Relaxed structures from a DFT study of an O vacancy holding one H in amorphous Ga2O3

They can include metastable forms and reference structures, such as a clean host or a free molecule. Learned potentials proposed many of the starting structures, and made any amorphous part.

A periodic cell (Ga72HO107, charge +1), relaxed in r2SCAN:
180
Lattice="12.9577 0 0 0 12.9577 0 0 0 12.9577" pbc="T T T"
O 11.79 12.308 0.107
O 3.602 0.411 0.19
O 8.054 7.069 0.239
O 1.532 5.291 0.322
O 10.441 8.918 0.263
Ga 8.112 11.836 0.359
O 10.599 3.077 0.549
Ga 0.61 12.029 0.557
O 0.172 7.742 0.687
O 2.947 8.114 0.72
O 5.021 10.864 0.688
O 9.274 0.45 0.773
Ga 3.972 2.112 0.834
O 2.38 2.96 0.841
O 8.08 3.36 0.819
Ga 6.301 3.76 0.865
Ga 9.576 4.677 0.862
O 11.447 5.504 0.908
O 5.814 8.216 0.968
Ga 1.438 8.746 1.545
O 1.12 10.489 1.477
O 6.233 5.428 1.669
O 9.258 11.078 1.716
Ga 10.674 12.497 1.835
O 6.967 12.356 1.86
Ga 1.655 4.346 1.982
Ga 12.362 6.659 2.007
Ga 4.336 8.334 1.975
O 5.337 2.478 2.076
Ga 11.488 2.961 2.104
Ga 8.094 6.941 2.074
Ga 10.386 9.563 2.076
O 0.941 12.828 2.185
O 11.617 1.138 2.452
O 0.306 3.149 2.516
O 9.185 5.449 2.456
O 11.652 10.954 2.484
Ga 5.569 11.217 2.459
O 9.03 8.427 2.726
O 0.854 5.942 2.89
O 11.71 8.15 2.915
O 4.144 6.932 3.139
O 4.469 9.8 3.098
Ga 0.582 1.394 3.152
Ga 0.432 11.186 3.182
O 4.678 12.732 3.152
Ga 5.799 1.256 3.334
O 2.987 4.52 3.252
Ga 8.186 12.22 3.274
Ga 5.68 5.931 3.358
O 1.962 8.466 3.357
O 9.867 12.766 3.644
O 10.549 3.236 3.667
O 7.184 6.945 3.685
Ga 2.384 6.54 3.802
O 2.347 1.549 3.889
O 7.047 10.916 3.986
O 7.408 0.893 4.098
O 2.146 11.369 4.062
Ga 9.495 4.674 4.229
Ga 3.165 12.876 4.176
Ga 10.867 1.234 4.31
Ga 3.004 9.74 4.258
Ga 3.336 3.097 4.359
Ga 8.838 7.846 4.506
O 7.907 3.796 4.627
Ga 11.787 8.752 4.633
O 12.679 0.79 4.748
O 4.864 2.04 4.807
O 12.9 10.224 4.77
O 5.261 4.955 4.851
O 9.902 6.366 4.94
O 10.05 9.356 5.014
Ga 8.218 2.06 5.285
O 2.592 6.722 5.622
Ga 7.416 10.31 5.636
O 9.889 1.661 5.831
O 2.836 3.894 5.907
Ga 6.54 4.13 5.919
O 7.773 8.444 5.875
O 3.887 12.695 5.919
O 3.632 9.726 5.97
Ga 3.944 5.516 6.137
O 11.837 7.853 6.225
Ga 5.453 1.146 6.411
O 12.678 2.975 6.363
Ga 0.284 1.162 6.529
O 10.142 4.383 6.501
Ga 0.418 10.616 6.534
O 6.881 2.361 6.564
Ga 10.971 6.11 6.561
Ga 4.737 11.133 6.749
O 8.704 11.161 6.664
O 6.073 9.916 6.849
Ga 10.137 9.917 6.778
O 6.298 12.491 6.806
O 4.759 7.14 6.861
Ga 6.331 8.038 6.94
O 1.107 12.258 6.917
O 12.779 5.731 7.037
O 1.315 9.057 6.962
Ga 3.144 8.243 7.126
Ga 10.928 2.717 7.237
O 7.262 5.223 7.198
O 1.956 1.637 7.342
O 11.629 10.917 7.273
O 4.806 4.282 7.375
Ga 0.375 7.474 7.372
Ga 2.754 12.956 7.467
O 11.731 0.914 7.592
Ga 3.224 3.083 7.553
Ga 0.368 4.117 7.681
O 4.414 1.56 7.947
Ga 8.951 4.767 8.046
Ga 7.779 12.228 7.953
O 10.149 6.248 8.309
O 9.789 8.972 8.293
O 3.785 11.646 8.299
O 9.402 2.903 8.421
O 2.074 4.287 8.448
O 2.081 7.133 8.384
Ga 11.195 12.36 8.391
Ga 6.055 4.736 8.729
O 6.905 7.942 8.707
O 9.409 12.921 8.785
O 12.055 3.461 8.864
O 4.143 8.845 8.851
O 12.516 8.014 9
Ga 8.234 9.131 9.271
O 7.517 10.847 9.316
O 6.978 0.538 9.403
O 7.783 4.904 9.54
Ga 10.706 7.596 9.479
H 0.295 1.044 9.571
Ga 5.349 1.477 9.626
Ga 2.724 5.722 9.561
O 4.75 5.929 9.613
Ga 9.335 1.665 9.73
Ga 5.333 7.705 9.708
O 1.812 10.108 9.723
Ga 3.663 10.413 9.682
O 5.491 3.309 9.913
Ga 1.1 8.318 10.013
O 11.866 11.766 10.077
Ga 12.613 2.324 10.253
O 4.171 0.436 10.648
O 9.22 8.326 10.629
Ga 7.59 12.162 10.623
Ga 0.488 11.01 10.657
O 10.9 1.405 10.804
O 2.093 7.037 10.915
O 2.928 4.437 10.96
O 8.445 2.408 11.23
Ga 8.123 4.287 11.192
O 11.54 6.903 11.195
O 4.682 10.652 11.176
O 1.436 2.043 11.392
Ga 4.773 4.41 11.382
O 5.942 8.028 11.388
O 0.091 9.361 11.392
O 12.752 3.913 11.485
O 9.183 11.985 11.545
Ga 10.898 12.623 11.487
Ga 2.564 0.692 11.564
O 1.432 12.123 11.834
O 6.613 4.951 12.017
O 9.659 4.979 11.957
Ga 11.549 5.196 11.953
Ga 1.619 3.738 12.127
O 6.681 12.599 12.138
Ga 4.871 12.22 12.284
Ga 11.934 8.296 12.351
Ga 8.777 8.599 12.4
O 4.399 5.94 12.548
Ga 5.778 9.557 12.505
O 7.608 10.034 12.546
O 5.053 3.028 12.62
Ga 2.696 6.571 12.616
Ga 6.129 6.655 12.828
Ga 9.122 2.043 12.953

A periodic cell (Ga72HO107, charge +1), relaxed in HSE06:
180
Lattice="12.9577 0 0 0 12.9577 0 0 0 12.9577" pbc="T T T"
Ga 9.12 2.045 0.006
O 11.782 12.305 0.116
O 3.608 0.421 0.171
O 8.05 7.089 0.243
O 1.555 5.293 0.323
O 10.44 8.913 0.265
Ga 8.113 11.835 0.355
O 10.591 3.075 0.571
Ga 0.596 12.023 0.569
O 0.167 7.747 0.696
O 2.947 8.11 0.713
O 5.019 10.866 0.677
O 9.27 0.451 0.776
Ga 3.975 2.118 0.817
O 2.38 2.958 0.822
O 8.076 3.365 0.809
Ga 6.3 3.765 0.864
Ga 9.578 4.673 0.864
O 11.453 5.503 0.916
O 5.804 8.218 0.954
Ga 1.446 8.743 1.538
O 1.104 10.481 1.477
O 6.224 5.425 1.665
O 9.262 11.079 1.707
O 6.966 12.341 1.85
Ga 10.666 12.493 1.84
Ga 1.66 4.337 1.975
Ga 12.37 6.657 2.012
Ga 4.334 8.325 1.967
O 5.337 2.465 2.059
Ga 11.493 2.958 2.114
Ga 8.105 6.962 2.072
Ga 10.385 9.564 2.074
O 0.919 12.816 2.197
O 9.18 5.46 2.443
Ga 5.564 11.216 2.448
O 11.608 1.138 2.466
O 0.314 3.132 2.504
O 11.645 10.949 2.493
O 9.041 8.433 2.744
O 0.862 5.934 2.885
O 11.709 8.138 2.925
O 4.145 6.919 3.123
O 4.474 9.792 3.086
Ga 0.577 1.386 3.16
O 2.983 4.498 3.25
Ga 0.428 11.169 3.184
O 4.678 12.726 3.151
Ga 5.786 1.256 3.329
O 1.977 8.46 3.343
Ga 8.176 12.233 3.264
Ga 5.688 5.934 3.352
O 9.857 12.767 3.642
O 10.556 3.258 3.664
O 7.187 6.952 3.669
Ga 2.39 6.531 3.794
O 2.342 1.532 3.888
O 7.046 10.937 3.988
O 2.151 11.355 4.047
O 7.408 0.915 4.068
Ga 9.494 4.688 4.203
Ga 3.014 9.733 4.248
Ga 3.165 12.864 4.172
Ga 10.865 1.226 4.313
Ga 3.321 3.081 4.361
Ga 8.837 7.844 4.519
O 7.921 3.81 4.629
Ga 11.786 8.742 4.64
O 12.673 0.81 4.758
O 4.849 2.022 4.8
O 12.898 10.216 4.775
O 5.282 4.968 4.854
O 9.888 6.358 4.953
O 10.057 9.337 5.044
Ga 8.218 2.07 5.263
O 2.608 6.71 5.607
Ga 7.409 10.327 5.632
O 9.885 1.675 5.816
O 2.854 3.888 5.906
Ga 6.555 4.142 5.918
O 7.745 8.461 5.854
O 3.874 12.685 5.916
O 3.625 9.72 5.964
Ga 3.958 5.515 6.131
O 11.863 7.814 6.206
Ga 5.453 1.154 6.409
O 12.68 2.977 6.388
Ga 0.278 1.166 6.541
O 6.878 2.365 6.533
O 10.154 4.385 6.529
Ga 0.406 10.611 6.539
Ga 10.979 6.1 6.572
Ga 4.72 11.137 6.748
O 8.691 11.168 6.67
O 6.063 9.937 6.837
Ga 10.124 9.935 6.788
O 6.291 12.501 6.806
O 4.76 7.152 6.853
Ga 6.315 8.069 6.939
O 1.093 12.254 6.91
O 1.308 9.059 6.976
O 12.778 5.725 7.077
Ga 3.141 8.238 7.122
Ga 10.931 2.72 7.239
O 7.272 5.201 7.216
O 1.958 1.628 7.342
O 11.619 10.923 7.283
O 4.808 4.293 7.376
Ga 0.378 7.469 7.383
Ga 2.736 12.945 7.451
O 11.721 0.912 7.592
Ga 3.227 3.084 7.55
Ga 0.371 4.113 7.706
O 4.418 1.573 7.937
Ga 7.766 12.236 7.96
Ga 8.961 4.763 8.058
O 10.149 6.253 8.315
O 9.787 8.97 8.29
O 3.764 11.642 8.293
O 9.422 2.902 8.433
O 2.09 7.128 8.373
Ga 11.192 12.366 8.405
O 2.085 4.283 8.45
Ga 6.06 4.73 8.731
O 6.899 7.966 8.698
O 9.405 12.928 8.8
O 12.078 3.441 8.888
O 4.143 8.847 8.852
O 12.519 8.01 9.009
Ga 8.239 9.135 9.268
O 7.534 10.852 9.319
O 6.955 0.525 9.4
O 7.789 4.887 9.547
Ga 10.707 7.595 9.481
H 0.287 1.003 9.593
Ga 5.339 1.476 9.62
Ga 2.734 5.727 9.551
O 4.759 5.936 9.604
Ga 9.37 1.673 9.743
Ga 5.337 7.71 9.705
O 1.81 10.107 9.749
Ga 3.658 10.41 9.678
O 5.485 3.309 9.911
Ga 1.093 8.324 10.025
O 11.862 11.76 10.086
Ga 12.632 2.309 10.268
O 4.16 0.439 10.64
O 9.226 8.337 10.626
Ga 7.593 12.171 10.62
Ga 0.483 11.011 10.671
O 10.915 1.395 10.82
O 2.095 7.043 10.906
O 2.932 4.459 10.961
O 8.467 2.409 11.234
Ga 8.128 4.285 11.2
O 11.537 6.9 11.203
O 4.672 10.654 11.172
O 1.457 2.06 11.361
Ga 4.777 4.418 11.377
O 5.945 8.036 11.381
O 0.079 9.36 11.394
O 12.752 3.909 11.507
O 9.178 11.996 11.549
Ga 10.896 12.616 11.496
Ga 2.559 0.692 11.557
O 1.411 12.136 11.845
O 6.619 4.956 12.014
O 9.664 4.973 11.968
Ga 11.552 5.194 11.965
Ga 1.624 3.747 12.119
O 6.677 12.589 12.131
Ga 4.869 12.218 12.274
Ga 11.931 8.289 12.357
Ga 8.779 8.606 12.394
O 4.41 5.952 12.528
Ga 5.781 9.56 12.499
O 7.609 10.034 12.544
O 5.052 3.047 12.62
Ga 2.706 6.57 12.601
Ga 6.135 6.661 12.82

A periodic cell (Ga72HO107, charge +1), relaxed in r2SCAN:
180
Lattice="12.9577 0 0 0 12.9577 0 0 0 12.9577" pbc="T T T"
Ga 9.085 2.094 0.14
O 11.724 12.422 0.216
O 1.551 5.213 0.328
O 8.002 7.17 0.261
O 10.388 8.966 0.325
Ga 8.086 11.882 0.377
Ga 3.928 2.04 0.538
O 4.963 10.929 0.613
O 2.302 2.829 0.683
O 2.881 8.098 0.721
Ga 0.524 12.005 0.666
O 10.558 3.083 0.774
Ga 6.223 3.762 0.847
O 0.125 7.694 0.753
O 9.201 0.496 0.921
O 8.014 3.4 0.907
Ga 9.541 4.707 0.98
O 11.364 5.592 0.962
O 5.763 8.252 0.97
O 6.111 5.432 1.639
Ga 1.379 8.727 1.576
O 1.11 10.483 1.583
O 9.223 11.104 1.721
O 6.904 12.334 1.848
O 5.247 2.366 1.877
Ga 10.615 12.508 1.9
Ga 1.654 4.228 1.954
Ga 4.277 8.301 1.966
Ga 12.338 6.609 2.117
Ga 8.016 7.146 2.095
Ga 10.359 9.596 2.147
O 0.821 12.827 2.273
Ga 11.443 3.006 2.366
O 9.023 5.63 2.439
Ga 5.469 11.229 2.416
O 0.335 3.004 2.495
O 11.648 10.963 2.514
O 11.425 1.174 2.794
O 8.961 8.565 2.817
O 0.858 5.844 2.897
O 11.676 8.122 2.971
O 4.375 9.803 3.039
O 4.557 12.774 2.955
O 4.085 6.901 3.13
Ga 5.815 1.204 3.158
O 3.005 4.407 3.191
Ga 0.569 1.353 3.303
Ga 5.66 5.944 3.346
Ga 0.416 11.199 3.293
Ga 8.124 12.169 3.271
O 1.893 8.406 3.379
O 10.903 4.03 3.7
O 7.061 7.086 3.677
Ga 2.357 6.476 3.802
O 9.836 12.423 3.833
O 7.499 0.982 3.878
O 2.306 1.489 4.043
O 6.885 11.026 4.046
Ga 9.431 4.929 4.167
Ga 2.93 9.713 4.212
O 2.148 11.384 4.152
Ga 3.243 12.863 4.243
Ga 3.393 3.019 4.321
Ga 10.947 0.681 4.582
O 7.988 3.844 4.56
Ga 8.702 8.025 4.612
O 4.926 1.967 4.671
Ga 11.792 8.719 4.684
O 5.307 4.926 4.824
O 12.924 10.191 4.848
O 12.79 0.468 4.879
Ga 8.29 2.087 5.147
O 9.675 6.496 5.123
O 10.09 9.352 5.056
O 2.602 6.61 5.625
O 9.977 1.682 5.75
Ga 7.205 10.738 5.812
O 4.203 12.607 5.805
O 2.933 3.781 5.899
Ga 6.62 4.125 5.879
O 7.611 8.76 5.874
O 3.513 9.585 5.934
Ga 4.002 5.454 6.125
O 11.859 7.775 6.241
Ga 5.549 1.036 6.289
O 12.825 2.86 6.298
O 6.952 2.353 6.419
Ga 0.476 1.073 6.593
O 10.232 4.352 6.56
Ga 10.966 6.087 6.574
Ga 0.454 10.551 6.632
O 8.804 11.176 6.69
O 6.753 12.621 6.685
O 4.781 7.148 6.822
Ga 10.129 9.899 6.799
Ga 4.318 11.055 6.753
Ga 6.205 8.278 6.929
O 12.803 5.652 7.032
O 1.3 8.967 7.037
O 5.868 10.139 6.971
Ga 3.086 8.082 7.096
Ga 11.041 2.696 7.212
O 7.366 5.157 7.195
O 1.127 12.153 7.223
O 11.659 10.85 7.321
O 4.881 4.316 7.37
Ga 0.353 7.387 7.425
O 2.084 1.52 7.513
Ga 3.375 2.977 7.534
Ga 0.53 4.053 7.562
O 11.899 0.904 7.654
O 4.701 1.623 7.873
Ga 8.065 12.35 7.952
Ga 9.041 4.721 8.07
O 10.2 6.225 8.35
O 9.773 8.951 8.309
O 2.191 4.213 8.387
O 2.067 7.01 8.382
O 3.713 11.615 8.42
Ga 11.357 12.322 8.41
O 9.534 2.875 8.454
Ga 2.284 12.915 8.536
Ga 6.161 4.815 8.68
O 6.865 8.051 8.675
O 12.232 3.382 8.792
O 4.095 8.729 8.839
O 9.646 12.896 8.819
O 12.488 7.957 9.033
Ga 8.216 9.198 9.267
O 7.597 10.966 9.307
O 7.434 0.772 9.409
Ga 5.759 1.664 9.419
Ga 2.725 5.643 9.539
Ga 10.657 7.605 9.501
H 4.648 12.623 9.539
O 7.887 4.951 9.561
O 4.786 5.903 9.634
Ga 5.352 7.686 9.719
Ga 3.607 10.246 9.695
Ga 9.302 1.641 9.75
O 1.772 9.97 9.798
O 5.671 3.407 9.882
Ga 1.02 8.212 10.095
O 11.984 11.829 10.137
O 4.86 0.274 10.276
Ga 12.434 2.6 10.405
O 9.181 8.387 10.641
Ga 7.666 12.225 10.64
O 11.004 1.438 10.761
Ga 0.487 10.897 10.751
O 2.935 4.333 10.915
O 2.037 6.929 10.927
Ga 2.196 0.507 11.031
O 4.669 10.608 11.123
O 1.115 2.015 11.155
Ga 8.136 4.315 11.224
O 11.457 6.958 11.238
O 8.556 2.455 11.322
Ga 4.805 4.486 11.309
O 5.945 8.047 11.393
O 12.693 4.073 11.548
O 0.04 9.279 11.464
Ga 10.969 12.679 11.516
O 9.24 12.102 11.596
O 6.622 5.003 12.013
O 1.281 12.042 11.953
Ga 1.592 3.687 12.067
O 9.628 4.986 12.07
Ga 11.471 5.309 12.062
Ga 4.885 12.22 12.131
O 6.712 12.636 12.127
Ga 8.742 8.664 12.403
O 3.526 0.503 12.508
O 5.056 3.073 12.497
O 4.374 5.978 12.485
Ga 11.862 8.279 12.459
Ga 5.752 9.579 12.501
O 7.579 10.101 12.53
Ga 2.658 6.541 12.641
Ga 6.111 6.671 12.843

A periodic cell (Ga72HO107, charge +1), relaxed in HSE06:
180
Lattice="12.9577 0 0 0 12.9577 0 0 0 12.9577" pbc="T T T"
Ga 9.083 2.099 0.148
O 11.714 12.416 0.222
O 1.569 5.215 0.324
O 7.995 7.189 0.272
O 10.379 8.963 0.332
Ga 8.085 11.879 0.371
Ga 3.93 2.045 0.523
O 4.961 10.929 0.603
O 2.309 2.835 0.67
O 2.874 8.094 0.714
Ga 0.507 12 0.679
O 10.548 3.086 0.796
Ga 6.222 3.767 0.845
O 0.116 7.701 0.761
O 9.198 0.496 0.916
O 8.011 3.408 0.892
Ga 9.544 4.708 0.983
O 11.363 5.601 0.961
O 5.746 8.254 0.952
O 6.102 5.429 1.634
Ga 1.381 8.724 1.573
O 1.087 10.474 1.583
O 9.225 11.107 1.716
O 6.904 12.316 1.837
O 5.255 2.351 1.854
Ga 1.66 4.224 1.947
Ga 10.607 12.51 1.904
Ga 4.27 8.297 1.956
Ga 12.341 6.606 2.123
Ga 8.031 7.157 2.1
Ga 10.358 9.602 2.149
O 0.803 12.814 2.284
Ga 11.457 3.012 2.372
O 9.017 5.631 2.433
Ga 5.465 11.228 2.403
O 0.346 2.994 2.489
O 11.639 10.963 2.527
O 11.425 1.184 2.798
O 8.978 8.564 2.835
O 0.869 5.843 2.885
O 11.683 8.114 2.982
O 4.383 9.796 3.029
O 4.562 12.765 2.959
O 4.087 6.892 3.11
Ga 5.803 1.206 3.152
O 3.002 4.392 3.191
Ga 0.569 1.346 3.304
Ga 5.666 5.952 3.337
Ga 0.414 11.184 3.297
Ga 8.117 12.179 3.259
O 1.91 8.405 3.366
O 10.929 4.079 3.674
O 7.062 7.094 3.665
Ga 2.366 6.469 3.79
O 9.828 12.442 3.818
O 7.492 0.993 3.855
O 2.307 1.476 4.036
O 6.89 11.043 4.047
O 2.156 11.376 4.137
Ga 9.446 4.942 4.157
Ga 2.941 9.711 4.203
Ga 3.247 12.856 4.242
Ga 3.379 3.008 4.322
Ga 10.947 0.685 4.578
O 8.015 3.85 4.56
Ga 8.709 8.024 4.628
O 4.911 1.954 4.659
Ga 11.801 8.707 4.693
O 5.331 4.941 4.825
O 12.785 0.487 4.885
O 12.928 10.185 4.858
Ga 8.287 2.086 5.127
O 9.67 6.492 5.136
O 10.106 9.332 5.087
O 2.623 6.601 5.604
O 9.974 1.693 5.728
Ga 7.203 10.749 5.808
O 4.204 12.602 5.803
O 2.951 3.778 5.896
Ga 6.644 4.136 5.866
O 7.6 8.771 5.863
O 3.499 9.586 5.931
Ga 4.018 5.454 6.118
O 11.897 7.734 6.222
Ga 5.548 1.037 6.282
O 12.821 2.86 6.327
O 6.944 2.358 6.382
Ga 0.467 1.073 6.603
O 10.242 4.352 6.58
Ga 10.977 6.08 6.59
Ga 0.447 10.541 6.645
O 8.798 11.177 6.694
O 6.765 12.635 6.683
O 4.787 7.163 6.808
Ga 10.123 9.909 6.812
Ga 4.304 11.052 6.752
Ga 6.202 8.297 6.927
O 5.86 10.152 6.953
O 12.8 5.64 7.084
Ga 3.091 8.074 7.089
O 1.299 8.965 7.059
Ga 11.039 2.693 7.217
O 7.371 5.134 7.208
O 1.11 12.146 7.235
O 11.653 10.848 7.335
O 4.872 4.329 7.377
Ga 0.368 7.375 7.44
O 2.085 1.507 7.51
Ga 3.373 2.978 7.53
O 11.882 0.894 7.643
Ga 0.521 4.042 7.598
O 4.709 1.636 7.861
Ga 8.062 12.35 7.957
Ga 9.046 4.715 8.078
O 2.092 6.983 8.349
O 9.774 8.951 8.314
O 2.19 4.191 8.398
O 10.194 6.229 8.355
O 3.698 11.605 8.418
Ga 11.353 12.322 8.42
O 9.537 2.867 8.455
Ga 2.273 12.907 8.535
Ga 6.16 4.803 8.681
O 6.862 8.071 8.671
O 12.231 3.356 8.815
O 4.097 8.729 8.842
O 9.641 12.896 8.828
O 12.495 7.946 9.043
Ga 8.219 9.199 9.269
O 7.609 10.968 9.309
O 7.432 0.774 9.412
Ga 5.754 1.66 9.415
Ga 2.734 5.643 9.523
Ga 10.658 7.604 9.502
H 4.638 12.62 9.53
O 7.888 4.93 9.563
O 4.795 5.907 9.629
Ga 5.356 7.688 9.716
Ga 3.6 10.241 9.695
Ga 9.305 1.643 9.755
O 1.769 9.966 9.833
O 5.663 3.401 9.88
Ga 0.994 8.226 10.131
O 11.982 11.832 10.146
O 4.854 0.271 10.26
Ga 12.429 2.597 10.431
O 9.184 8.395 10.642
Ga 7.668 12.229 10.636
O 11.004 1.43 10.772
Ga 0.484 10.907 10.765
O 2.934 4.355 10.916
O 2.032 6.938 10.913
Ga 2.186 0.509 11.043
O 4.659 10.607 11.121
O 1.119 2.023 11.158
Ga 8.139 4.316 11.232
O 11.456 6.962 11.246
O 8.57 2.459 11.325
Ga 4.808 4.496 11.304
O 5.952 8.052 11.385
O 0.013 9.291 11.471
Ga 10.962 12.675 11.523
O 12.687 4.072 11.564
O 9.234 12.104 11.598
O 6.625 5.011 12.008
O 1.264 12.053 11.969
Ga 1.596 3.697 12.062
O 9.63 4.985 12.077
Ga 11.47 5.314 12.068
Ga 4.883 12.216 12.123
O 6.706 12.625 12.116
Ga 8.739 8.668 12.401
O 3.535 0.509 12.494
O 5.05 3.095 12.498
O 4.38 5.992 12.466
Ga 11.852 8.278 12.472
Ga 5.753 9.58 12.494
O 7.578 10.101 12.53
Ga 2.663 6.542 12.622
Ga 6.113 6.676 12.838

A periodic cell (Ga72HO107, charge +1), relaxed in r2SCAN:
180
Lattice="12.9577 0 0 0 12.9577 0 0 0 12.9577" pbc="T T T"
O 3.776 0.471 0.106
Ga 9.145 2.061 0.139
O 2.201 2.402 0.099
O 8.012 7.097 0.243
O 11.696 12.347 0.176
O 1.683 5.066 0.283
O 10.347 8.863 0.393
Ga 8.102 11.89 0.392
Ga 0.511 11.864 0.528
O 2.861 8.047 0.693
O 10.571 3.085 0.8
O 8.066 3.411 0.797
Ga 6.275 3.728 0.839
O 5.049 10.695 0.84
Ga 3.903 2.233 0.926
Ga 9.54 4.729 0.905
O 11.33 5.565 0.874
O 9.243 0.472 0.954
O 0.063 7.477 0.977
O 5.776 8.133 0.999
Ga 1.313 8.68 1.447
O 1.204 10.454 1.525
O 6.165 5.408 1.62
O 9.216 11.087 1.753
O 5.58 2.232 1.859
Ga 1.685 4.243 1.934
Ga 4.245 8.212 1.94
O 6.933 12.324 1.928
Ga 10.694 12.443 1.871
Ga 7.956 7.092 2.083
Ga 10.304 9.522 2.154
O 0.594 12.729 2.218
Ga 11.55 3.124 2.332
Ga 12.205 6.298 2.34
O 0.44 2.94 2.355
O 9.003 5.597 2.415
O 11.661 10.782 2.407
O 3.291 3.488 2.45
Ga 5.622 11.017 2.609
O 11.409 1.341 2.848
O 8.893 8.531 2.81
Ga 6.009 0.952 3.05
O 1.007 5.692 2.956
O 3.969 6.686 2.992
O 4.669 12.561 3.034
O 11.592 7.856 3.131
Ga 0.568 1.279 3.244
O 4.479 9.579 3.183
Ga 0.418 11.078 3.204
Ga 5.643 5.916 3.296
O 1.875 8.468 3.332
Ga 8.278 12.083 3.273
O 11.265 4.593 3.421
O 7.015 7.068 3.684
Ga 2.268 6.71 3.831
O 10.02 12.362 3.797
O 7.658 0.866 3.914
O 2.31 1.339 3.978
O 7.025 10.907 4.035
Ga 9.587 5.018 4.13
O 2.142 11.323 4.071
Ga 3.503 2.804 4.167
Ga 2.965 9.697 4.242
Ga 3.292 12.763 4.2
O 8.197 3.843 4.529
Ga 10.989 0.712 4.583
O 4.996 1.763 4.556
Ga 8.661 8.041 4.606
Ga 11.706 8.648 4.737
O 5.345 4.876 4.768
O 12.873 10.108 4.77
O 12.807 0.557 4.89
O 10.03 9.397 5.044
Ga 8.323 2.058 5.141
O 9.681 6.553 5.153
O 2.985 3.737 5.634
O 2.624 6.62 5.587
O 10.027 1.739 5.73
Ga 6.749 4.166 5.765
Ga 7.212 10.719 5.842
O 7.614 8.746 5.907
O 4.044 12.569 5.873
O 3.474 9.619 5.992
Ga 4.02 5.464 6.055
Ga 5.516 1.043 6.253
O 6.935 2.388 6.318
O 12.794 2.929 6.309
O 11.759 7.943 6.436
H 2.035 12.155 6.378
Ga 0.33 10.487 6.542
Ga 0.447 1.147 6.611
O 10.229 4.43 6.569
O 6.686 12.605 6.608
Ga 10.919 6.2 6.681
O 4.771 7.172 6.792
Ga 10.096 9.907 6.812
O 8.752 11.195 6.781
O 1.173 12.113 6.82
Ga 6.208 8.261 6.947
Ga 4.318 11.063 6.872
O 5.864 10.125 6.976
O 12.748 5.789 7.1
Ga 3.101 8.132 7.149
O 1.265 9.027 7.098
Ga 11.01 2.751 7.208
O 7.315 5.161 7.175
O 4.76 4.334 7.347
O 11.605 10.955 7.261
Ga 3.287 3.008 7.39
O 2.045 1.499 7.54
Ga 0.442 4.156 7.571
Ga 0.336 7.498 7.625
O 11.879 0.918 7.678
O 4.618 1.658 7.769
Ga 7.847 12.341 8.026
Ga 8.992 4.749 8.078
O 2.12 6.972 8.242
O 2.144 4.25 8.259
O 9.477 2.879 8.424
O 10.145 6.269 8.435
O 9.781 9.001 8.354
Ga 11.21 12.369 8.42
O 3.712 11.661 8.496
Ga 6.063 4.733 8.657
O 6.868 8.032 8.681
O 9.461 0.028 8.832
O 12.113 3.464 8.76
Ga 2.499 0.214 8.857
O 4.099 8.811 8.911
O 12.513 8.108 9.219
Ga 8.202 9.186 9.286
O 6.906 0.556 9.44
Ga 2.724 5.724 9.447
O 7.543 10.921 9.366
Ga 5.293 1.569 9.514
O 7.793 4.843 9.528
O 4.776 5.932 9.58
Ga 10.668 7.668 9.58
Ga 5.345 7.697 9.721
Ga 9.387 1.69 9.778
Ga 3.63 10.342 9.817
O 5.521 3.358 9.902
O 1.795 10.129 10.038
O 11.964 11.831 10.075
Ga 0.93 11.83 10.176
O 3.684 0.892 10.263
Ga 12.427 2.565 10.299
Ga 0.884 8.548 10.493
O 1.177 2.08 10.738
O 9.16 8.379 10.66
Ga 7.51 12.21 10.684
O 11.022 1.407 10.754
O 2.886 4.474 10.826
O 1.962 7.049 10.897
Ga 8.097 4.238 11.196
O 8.531 2.363 11.301
Ga 4.749 4.47 11.31
O 11.434 6.986 11.29
O 4.698 10.696 11.288
O 5.994 8.04 11.385
O 12.651 4.046 11.479
Ga 10.947 12.582 11.473
O 9.157 12.157 11.583
Ga 2.428 1.006 11.761
Ga 1.539 3.705 11.853
O 0.104 9.366 11.941
O 6.602 4.944 11.982
O 9.62 4.917 11.97
Ga 11.448 5.296 11.984
O 1.366 12.394 11.961
O 6.635 12.602 12.225
O 4.38 6.021 12.407
Ga 8.748 8.613 12.421
Ga 2.648 6.523 12.539
Ga 5.805 9.504 12.54
Ga 11.893 8.191 12.632
O 7.608 10.072 12.597
Ga 4.881 12.096 12.589
O 4.874 3.217 12.673
Ga 6.125 6.614 12.807
